Relaxed structures from a DFT study of these cases:
- pentanenitrile adsorbed on bare Ru(0001)
- the reaction BuCN → C5H8N* + H* (by C-H scission; BuCN = pentanenitrile) on bare Ru(0001)

They can include metastable forms and reference structures, such as a clean host or a free molecule. Learned potentials proposed many of the starting structures, and made any amorphous part.

A slab (C5H9NRu64), relaxed in r2SCAN+rVV10 with the first 32 atoms held:
79
Lattice="10.788 0 0 -5.394 9.3427 0 0 0 27.5" pbc="T T F"
Ru 0 1.557 6
Ru 2.697 1.557 6
Ru 5.394 1.557 6
Ru 8.091 1.557 6
Ru -1.348 3.893 6
Ru 1.348 3.893 6
Ru 4.045 3.893 6
Ru 6.743 3.893 6
Ru -2.697 6.228 6
Ru 0 6.228 6
Ru 2.697 6.228 6
Ru 5.394 6.228 6
Ru -4.045 8.564 6
Ru -1.348 8.564 6
Ru 1.348 8.564 6
Ru 4.045 8.564 6
Ru 1.348 0.779 8.126
Ru 4.045 0.779 8.126
Ru 6.743 0.779 8.126
Ru 9.44 0.779 8.126
Ru 0 3.114 8.126
Ru 2.697 3.114 8.126
Ru 5.394 3.114 8.126
Ru 8.091 3.114 8.126
Ru -1.348 5.45 8.126
Ru 1.348 5.45 8.126
Ru 4.045 5.45 8.126
Ru 6.743 5.45 8.126
Ru -2.697 7.786 8.126
Ru 0 7.786 8.126
Ru 2.697 7.786 8.126
Ru 5.394 7.786 8.126
Ru -0.008 1.557 10.208
Ru -1.361 3.9 10.241
Ru 4.039 3.891 10.249
Ru -0.004 6.23 10.247
Ru -4.047 8.548 10.234
Ru -1.352 8.567 10.247
Ru 1.346 8.566 10.247
Ru 2.688 1.551 10.265
Ru 5.394 1.562 10.256
Ru 8.098 1.55 10.268
Ru 1.333 3.894 10.27
Ru 6.728 3.897 10.256
Ru -2.694 6.233 10.256
Ru 2.699 6.231 10.256
Ru 5.387 6.219 10.255
Ru 4.04 8.58 10.266
Ru 1.437 0.721 12.348
Ru 4.069 0.776 12.307
Ru 6.762 0.777 12.305
Ru 5.383 3.11 12.302
Ru 8.034 3.14 12.296
Ru -1.342 5.438 12.302
Ru 4.032 5.446 12.302
Ru 1.351 5.486 12.306
Ru 6.749 5.459 12.301
Ru 5.384 7.729 12.293
Ru -2.708 7.804 12.301
Ru 0 7.79 12.294
Ru 2.702 7.813 12.304
Ru 9.406 0.763 12.383
Ru 2.653 3.095 12.363
Ru -0.006 3.238 12.376
N 0.039 1.587 13.608
C 1.179 2.217 13.934
H -4.214 9.034 15.016
H 3.349 1.053 15.071
C 1.682 2.381 15.345
H -2.012 7.919 15.335
H 2.28 3.294 15.398
C 2.53 1.185 15.795
C -3.634 9.22 15.93
H 0.814 2.507 16.003
C -2.712 8.035 16.171
H -3.272 7.102 16.261
H 3.002 1.438 16.749
H -4.367 9.31 16.739
H -2.119 8.167 17.079

A slab (C5H9NRu64), relaxed in r2SCAN+rVV10 with the first 32 atoms held:
79
Lattice="10.788 0 0 -5.394 9.3427 0 0 0 27.5" pbc="T T F"
Ru 0 1.557 6
Ru 2.697 1.557 6
Ru 5.394 1.557 6
Ru 8.091 1.557 6
Ru -1.348 3.893 6
Ru 1.348 3.893 6
Ru 4.045 3.893 6
Ru 6.743 3.893 6
Ru -2.697 6.228 6
Ru 0 6.228 6
Ru 2.697 6.228 6
Ru 5.394 6.228 6
Ru -4.045 8.564 6
Ru -1.348 8.564 6
Ru 1.348 8.564 6
Ru 4.045 8.564 6
Ru 1.348 0.779 8.126
Ru 4.045 0.779 8.126
Ru 6.743 0.779 8.126
Ru 9.44 0.779 8.126
Ru 0 3.114 8.126
Ru 2.697 3.114 8.126
Ru 5.394 3.114 8.126
Ru 8.091 3.114 8.126
Ru -1.348 5.45 8.126
Ru 1.348 5.45 8.126
Ru 4.045 5.45 8.126
Ru 6.743 5.45 8.126
Ru -2.697 7.786 8.126
Ru 0 7.786 8.126
Ru 2.697 7.786 8.126
Ru 5.394 7.786 8.126
Ru -0.003 1.564 10.209
Ru 2.704 1.563 10.242
Ru 8.076 1.565 10.231
Ru 0.001 6.23 10.247
Ru -1.351 8.567 10.249
Ru 5.392 1.552 10.256
Ru -1.338 3.891 10.266
Ru 1.335 3.893 10.265
Ru 4.052 3.904 10.256
Ru 6.734 3.903 10.254
Ru -2.701 6.226 10.253
Ru 2.696 6.226 10.256
Ru 5.393 6.234 10.251
Ru -4.045 8.577 10.27
Ru 1.347 8.568 10.251
Ru 4.039 8.578 10.269
Ru 4.026 0.779 12.304
Ru 6.759 0.784 12.3
Ru 2.743 3.147 12.292
Ru 5.394 3.103 12.3
Ru 8.043 3.146 12.294
Ru -1.333 5.435 12.304
Ru 1.324 5.432 12.302
Ru 4.048 5.45 12.299
Ru 6.747 5.455 12.301
Ru -2.677 7.769 12.305
Ru -0.007 7.783 12.294
Ru 2.675 7.77 12.317
Ru 1.449 0.721 12.379
Ru 9.347 0.732 12.359
Ru -0.003 3.166 12.381
Ru 5.397 7.824 12.353
N 0.019 1.542 13.6
C -0.07 0.252 13.959
H 2.986 7.856 14.537
H 5.348 7.06 14.941
H 3.435 5.421 15.082
C 5.312 9.164 15.401
C 3.336 7.534 15.545
H 1.851 5.95 15.649
C 4.839 7.736 15.648
C 2.926 6.093 15.784
H -4.451 9.288 15.768
H 10.083 0.535 15.954
H 2.816 8.208 16.235
H 5.166 7.424 16.645
H 3.193 5.773 16.795

A slab (C5H9NRu64), relaxed in r2SCAN+rVV10 with the first 32 atoms held:
79
Lattice="10.788 0 0 -5.394 9.3427 0 0 0 27.5" pbc="T T F"
Ru 0 1.557 6
Ru 2.697 1.557 6
Ru 5.394 1.557 6
Ru 8.091 1.557 6
Ru -1.348 3.893 6
Ru 1.348 3.893 6
Ru 4.045 3.893 6
Ru 6.743 3.893 6
Ru -2.697 6.228 6
Ru 0 6.228 6
Ru 2.697 6.228 6
Ru 5.394 6.228 6
Ru -4.045 8.564 6
Ru -1.348 8.564 6
Ru 1.348 8.564 6
Ru 4.045 8.564 6
Ru 1.348 0.779 8.126
Ru 4.045 0.779 8.126
Ru 6.743 0.779 8.126
Ru 9.44 0.779 8.126
Ru 0 3.114 8.126
Ru 2.697 3.114 8.126
Ru 5.394 3.114 8.126
Ru 8.091 3.114 8.126
Ru -1.348 5.45 8.126
Ru 1.348 5.45 8.126
Ru 4.045 5.45 8.126
Ru 6.743 5.45 8.126
Ru -2.697 7.786 8.126
Ru 0 7.786 8.126
Ru 2.697 7.786 8.126
Ru 5.394 7.786 8.126
Ru 2.707 1.566 10.232
Ru 8.094 1.555 10.249
Ru -0.004 6.228 10.247
Ru 2.695 6.228 10.248
Ru 5.392 6.219 10.241
Ru -4.044 8.564 10.209
Ru 0.01 1.555 10.269
Ru 5.403 1.561 10.254
Ru -1.355 3.896 10.256
Ru 1.349 3.892 10.251
Ru 4.038 3.897 10.257
Ru 6.743 3.882 10.256
Ru -2.694 6.24 10.265
Ru -1.36 8.556 10.265
Ru 1.343 8.569 10.253
Ru 4.051 8.558 10.271
Ru 4.091 0.805 12.292
Ru 6.743 0.773 12.301
Ru -0.008 3.141 12.317
Ru 2.687 3.098 12.3
Ru 5.382 3.119 12.301
Ru 8.084 3.113 12.298
Ru 6.74 5.395 12.292
Ru -1.361 5.482 12.303
Ru 1.343 5.457 12.294
Ru 4.047 5.466 12.303
Ru -0.029 7.782 12.304
Ru 2.664 7.775 12.304
Ru 9.464 0.753 12.353
Ru 1.348 0.883 12.359
Ru 5.288 7.73 12.375
Ru -2.658 7.762 12.383
N -4.075 8.564 13.597
C -5.158 9.27 13.957
H -0.036 2.825 14.538
H 8.843 1.228 14.938
H 8.455 3.729 15.111
C 10.654 0.152 15.399
C -0.485 2.69 15.548
C 9.685 1.304 15.646
H -1.042 4.786 15.683
C -1.489 3.797 15.809
H 4.821 8.556 15.755
H 0.795 0.302 15.962
H 0.37 2.771 16.229
H 9.247 1.186 16.643
H -1.893 3.727 16.822

A slab (C5H9NRu64), relaxed in r2SCAN+rVV10 with the first 32 atoms held:
79
Lattice="10.788 0 0 -5.394 9.3427 0 0 0 27.5" pbc="T T F"
Ru 0 1.557 6
Ru 2.697 1.557 6
Ru 5.394 1.557 6
Ru 8.091 1.557 6
Ru -1.348 3.893 6
Ru 1.348 3.893 6
Ru 4.045 3.893 6
Ru 6.743 3.893 6
Ru -2.697 6.228 6
Ru 0 6.228 6
Ru 2.697 6.228 6
Ru 5.394 6.228 6
Ru -4.045 8.564 6
Ru -1.348 8.564 6
Ru 1.348 8.564 6
Ru 4.045 8.564 6
Ru 1.348 0.779 8.126
Ru 4.045 0.779 8.126
Ru 6.743 0.779 8.126
Ru 9.44 0.779 8.126
Ru 0 3.114 8.126
Ru 2.697 3.114 8.126
Ru 5.394 3.114 8.126
Ru 8.091 3.114 8.126
Ru -1.348 5.45 8.126
Ru 1.348 5.45 8.126
Ru 4.045 5.45 8.126
Ru 6.743 5.45 8.126
Ru -2.697 7.786 8.126
Ru 0 7.786 8.126
Ru 2.697 7.786 8.126
Ru 5.394 7.786 8.126
Ru -0.004 1.558 10.25
Ru 2.695 1.557 10.25
Ru 1.346 3.892 10.247
Ru -4.048 8.562 10.248
Ru -1.352 8.567 10.247
Ru 4.046 8.566 10.247
Ru 5.391 1.557 10.257
Ru 8.091 1.558 10.258
Ru -1.348 3.894 10.259
Ru 4.044 3.896 10.258
Ru 6.74 3.894 10.25
Ru -2.698 6.231 10.257
Ru 0.001 6.231 10.254
Ru 2.693 6.231 10.251
Ru 5.391 6.23 10.258
Ru 1.347 8.563 10.254
Ru 4.072 0.785 12.295
Ru 6.738 0.777 12.305
Ru 9.409 0.782 12.298
Ru -0.025 3.14 12.296
Ru 2.715 3.139 12.297
Ru 5.392 3.113 12.302
Ru 8.091 3.115 12.304
Ru 1.341 5.448 12.305
Ru -1.346 5.456 12.306
Ru 4.041 5.458 12.305
Ru 6.739 5.455 12.304
Ru -2.691 7.763 12.296
Ru -0.007 7.79 12.306
Ru 2.698 7.792 12.305
Ru 5.382 7.766 12.297
Ru 1.343 0.778 12.37
N 1.417 0.949 14.375
H 2.99 3.321 14.911
H 4.196 5.434 15.292
C 1.533 1.204 15.496
H 2.478 5.685 15.587
C 3.366 5.159 15.95
C 3.147 3.656 15.95
H 4.05 3.138 16.293
H 1.045 3.714 16.412
C 1.744 1.713 16.832
C 1.953 3.24 16.796
H 3.596 5.529 16.953
H 2.624 1.215 17.252
H 0.888 1.444 17.457
H 2.081 3.577 17.829

A slab (C5H9NRu64), relaxed in r2SCAN+rVV10 with the first 32 atoms held:
79
Lattice="10.788 0 0 -5.394 9.3427 0 0 0 27.5" pbc="T T F"
Ru 0 1.557 6
Ru 2.697 1.557 6
Ru 5.394 1.557 6
Ru 8.091 1.557 6
Ru -1.348 3.893 6
Ru 1.348 3.893 6
Ru 4.045 3.893 6
Ru 6.743 3.893 6
Ru -2.697 6.228 6
Ru 0 6.228 6
Ru 2.697 6.228 6
Ru 5.394 6.228 6
Ru -4.045 8.564 6
Ru -1.348 8.564 6
Ru 1.348 8.564 6
Ru 4.045 8.564 6
Ru 1.348 0.779 8.126
Ru 4.045 0.779 8.126
Ru 6.743 0.779 8.126
Ru 9.44 0.779 8.126
Ru 0 3.114 8.126
Ru 2.697 3.114 8.126
Ru 5.394 3.114 8.126
Ru 8.091 3.114 8.126
Ru -1.348 5.45 8.126
Ru 1.348 5.45 8.126
Ru 4.045 5.45 8.126
Ru 6.743 5.45 8.126
Ru -2.697 7.786 8.126
Ru 0 7.786 8.126
Ru 2.697 7.786 8.126
Ru 5.394 7.786 8.126
Ru -0.003 1.558 10.247
Ru 5.393 1.565 10.245
Ru 1.344 3.896 10.248
Ru -2.684 6.238 10.234
Ru 2.684 6.236 10.24
Ru 5.392 6.235 10.207
Ru 2.696 1.553 10.255
Ru 8.088 1.552 10.257
Ru -1.351 3.897 10.25
Ru 4.039 3.904 10.273
Ru 6.741 3.904 10.265
Ru -0.003 6.224 10.255
Ru -4.062 8.562 10.267
Ru -1.344 8.576 10.255
Ru 1.338 8.576 10.256
Ru 4.056 8.563 10.269
Ru 1.325 0.763 12.305
Ru 4.045 0.796 12.303
Ru 6.735 0.781 12.299
Ru 9.456 0.755 12.304
Ru 0.002 3.112 12.294
Ru 2.665 3.093 12.306
Ru 8.104 3.099 12.317
Ru 6.843 5.407 12.348
Ru -1.369 5.463 12.3
Ru 1.362 5.452 12.303
Ru -2.653 7.822 12.293
Ru -0.005 7.775 12.301
Ru 2.645 7.825 12.296
Ru 5.378 3.166 12.365
Ru 3.934 5.394 12.374
Ru 5.388 7.822 12.386
N 5.401 6.161 13.599
C 5.416 4.849 13.92
H 7.836 3.254 14.421
C 5.506 4.381 15.35
H 5.175 3.342 15.417
C 7.863 3.38 15.53
H -1.083 4.51 15.499
H 7.358 5.475 15.581
H -0.85 2.768 15.658
H 7.476 2.43 15.915
C 6.932 4.52 15.91
H 4.807 4.99 15.934
C -1.487 3.603 15.958
H -1.416 3.714 17.043
H 6.872 4.567 17.003

A slab (C5H9NRu64), relaxed in r2SCAN+rVV10 with the first 32 atoms held:
79
Lattice="10.788 0 0 -5.394 9.3427 0 0 0 27.5" pbc="T T F"
Ru 0 1.557 6
Ru 2.697 1.557 6
Ru 5.394 1.557 6
Ru 8.091 1.557 6
Ru -1.348 3.893 6
Ru 1.348 3.893 6
Ru 4.045 3.893 6
Ru 6.743 3.893 6
Ru -2.697 6.228 6
Ru 0 6.228 6
Ru 2.697 6.228 6
Ru 5.394 6.228 6
Ru -4.045 8.564 6
Ru -1.348 8.564 6
Ru 1.348 8.564 6
Ru 4.045 8.564 6
Ru 1.348 0.779 8.126
Ru 4.045 0.779 8.126
Ru 6.743 0.779 8.126
Ru 9.44 0.779 8.126
Ru 0 3.114 8.126
Ru 2.697 3.114 8.126
Ru 5.394 3.114 8.126
Ru 8.091 3.114 8.126
Ru -1.348 5.45 8.126
Ru 1.348 5.45 8.126
Ru 4.045 5.45 8.126
Ru 6.743 5.45 8.126
Ru -2.697 7.786 8.126
Ru 0 7.786 8.126
Ru 2.697 7.786 8.126
Ru 5.394 7.786 8.126
Ru -0.003 1.557 10.25
Ru 1.347 3.892 10.246
Ru -4.047 8.561 10.249
Ru -1.352 8.566 10.248
Ru 4.046 8.566 10.247
Ru 2.696 1.557 10.25
Ru 5.391 1.558 10.257
Ru 8.09 1.558 10.258
Ru -1.349 3.895 10.259
Ru 4.043 3.896 10.259
Ru 6.74 3.894 10.25
Ru -2.699 6.231 10.257
Ru 0 6.231 10.254
Ru 2.693 6.231 10.252
Ru 5.391 6.23 10.258
Ru 1.346 8.564 10.253
Ru 4.071 0.784 12.296
Ru 6.738 0.778 12.305
Ru 9.407 0.783 12.298
Ru -0.026 3.141 12.295
Ru 2.715 3.138 12.296
Ru 5.391 3.114 12.303
Ru 8.091 3.115 12.304
Ru 1.341 5.447 12.304
Ru -1.347 5.457 12.306
Ru 4.042 5.458 12.305
Ru 6.739 5.454 12.304
Ru -2.691 7.764 12.298
Ru -0.006 7.79 12.307
Ru 2.698 7.792 12.305
Ru 5.382 7.766 12.297
Ru 1.343 0.78 12.37
N 1.348 1.019 14.372
H 3.116 3.297 14.988
H 4.407 5.354 15.416
H 2.69 5.744 15.367
C 1.366 1.353 15.478
C 3.454 5.197 15.929
C 3.113 3.718 16.007
H 0.975 3.957 16.066
H 3.893 3.176 16.555
C 1.759 3.467 16.652
C 1.422 1.968 16.785
H 3.527 5.644 16.924
H 0.46 1.821 17.284
H 2.183 1.454 17.383
H 1.729 3.9 17.656

A slab (C5H9NRu64), relaxed in r2SCAN+rVV10 with the first 32 atoms held:
79
Lattice="10.788 0 0 -5.394 9.3427 0 0 0 27.5" pbc="T T F"
Ru 0 1.557 6
Ru 2.697 1.557 6
Ru 5.394 1.557 6
Ru 8.091 1.557 6
Ru -1.348 3.893 6
Ru 1.348 3.893 6
Ru 4.045 3.893 6
Ru 6.743 3.893 6
Ru -2.697 6.228 6
Ru 0 6.228 6
Ru 2.697 6.228 6
Ru 5.394 6.228 6
Ru -4.045 8.564 6
Ru -1.348 8.564 6
Ru 1.348 8.564 6
Ru 4.045 8.564 6
Ru 1.348 0.779 8.126
Ru 4.045 0.779 8.126
Ru 6.743 0.779 8.126
Ru 9.44 0.779 8.126
Ru 0 3.114 8.126
Ru 2.697 3.114 8.126
Ru 5.394 3.114 8.126
Ru 8.091 3.114 8.126
Ru -1.348 5.45 8.126
Ru 1.348 5.45 8.126
Ru 4.045 5.45 8.126
Ru 6.743 5.45 8.126
Ru -2.697 7.786 8.126
Ru 0 7.786 8.126
Ru 2.697 7.786 8.126
Ru 5.394 7.786 8.126
Ru -0.002 1.555 10.241
Ru 5.387 1.558 10.235
Ru -1.351 3.898 10.23
Ru 6.756 3.9 10.247
Ru -2.68 6.239 10.211
Ru 2.693 6.241 10.25
Ru 5.387 6.24 10.212
Ru 2.693 1.551 10.254
Ru 8.086 1.572 10.252
Ru 1.341 3.892 10.254
Ru 4.032 3.903 10.27
Ru -0.002 6.229 10.262
Ru -4.065 8.557 10.269
Ru -1.348 8.574 10.252
Ru 1.336 8.574 10.272
Ru 4.054 8.556 10.286
Ru 1.343 0.754 12.297
Ru 4.022 0.789 12.294
Ru 6.731 0.787 12.309
Ru 9.45 0.761 12.312
Ru 0.001 3.111 12.301
Ru 2.664 3.085 12.306
Ru 5.362 3.175 12.323
Ru 6.828 5.422 12.323
Ru -1.392 5.452 12.314
Ru 1.369 5.459 12.328
Ru -2.66 7.822 12.292
Ru -0.022 7.775 12.306
Ru 2.636 7.805 12.298
Ru 8.063 3.061 12.361
Ru 3.928 5.391 12.384
Ru 5.398 7.786 12.388
H -0.015 4.697 13.366
N 5.373 6.085 13.657
C 5.542 4.765 13.88
H 9.242 0.829 14.401
H 6.845 1.658 14.412
C 7.676 2.416 14.387
C 8.909 1.734 14.968
H -1.028 2.416 15.037
C 5.826 4.113 15.21
H 7.966 4.395 15.202
C 7.257 3.567 15.322
H 5.115 3.295 15.361
H 8.712 1.328 15.972
H 5.658 4.847 16.005
H 7.369 3.212 16.358
